YHfB4 (P6/mmm)

This crystal was derived from YZrB4 (P6/mmm; itself a constructed crystal) by replacing Zr by Hf.

Structure relaxed by r2SCAN in our DFT code. Relaxed separately: the hybrid HSE06 (our DFT code).

Computing times, on virtual CPUs of a shared AMD EPYC server
Method | k-points | One run
r2SCAN (our DFT code) | 14×14×5 | 29 s on 1 CPU
OFR2 (VASP) | 14×14×5 | not given
r2SCAN+rVV10 (our DFT code) | 14×14×5 | 15 s on 1 CPU
HSE06 (our DFT code) | 11×11×4 | 41 s on 2 CPUs
HSE12 (our DFT code) | 11×11×4 | 46 s on 2 CPUs
One run is the wall time to compute the 6-atom cell from scratch, at fixed geometry with those k-points, plus any analysis of its bands, orbitals and charges, which differs between methods.

The plasma energy is the unscreened one, from the bands' slopes on the Fermi surface, which was sampled on a fine grid of its own, and not on the k-mesh. It is not the plasmon's energy, which is shifted by transitions between bands. Among metals that have been measured, Drude fits to optical data mostly come within 10% of such values for simple and noble metals. They are up to about 40% lower for transition metals and their compounds, and lower still for strongly correlated ones. The mean over directions is a root mean square. Spin-orbit coupling can matter with Hf: in tests on metals with 5d elements, it lowered the plasma energy by 5% typically and 17% at most. The resistivity is only the part that phonons cause in a perfect, ordered crystal, by the Boltzmann equation with harmonic phonons and no thermal expansion. ABINIT's is scaled to our DFT code's PBEsol plasma energy. In tests, half of 74 compounds measured 1.1 to 2 times r2SCAN's value, or 1.2 to 2.1 times PBEsol's, in part from their defects. A quarter measured more, carbides often several times as much, and a few about a third less than was computed. Spin-orbit coupling is left out, and can matter with Hf: in tests with Ta, W, Re, Ir and Pt, leaving it out put the resistivity 4 to 36% low. The mean over directions is the inverse of the mean conductivity, and is near a polycrystal's value. HSE06 tends to make a metal's bands too wide and its moments too large, so a GGA is often nearer to measurement.

data_YHfB4
_symmetry_space_group_name_H-M 'P6/mmm'
_symmetry_Int_Tables_number 191
_cell_length_a 3.199
_cell_length_b 3.199
_cell_length_c 7.387
_cell_angle_alpha 90
_cell_angle_beta 90
_cell_angle_gamma 120
loop_
_atom_site_label
_atom_site_fract_x
_atom_site_fract_y
_atom_site_fract_z
B1 0.3333 0.6667 0.2684
Y1 0 0 0
Hf1 0 0 0.5

At 0 K, r2SCAN finds no imaginary vibration in a supercell of 300 atoms.

Formation energy (eV/atom): r2SCAN gives −0.870, HSE06 gives −0.868
Volume per atom (Å³): r2SCAN gives 10.91, HSE06 gives 10.85
Resistivity from phonons at 300 K (mean over directions), in μΩ cm: r2SCAN gives 8.17
Drude plasma energy (mean over directions), in eV: r2SCAN gives 5.51

It has no band gap in r2SCAN, and the states at the Fermi level are mainly Y d, Hf d and B p. It has none in HSE06 or HSE12 either.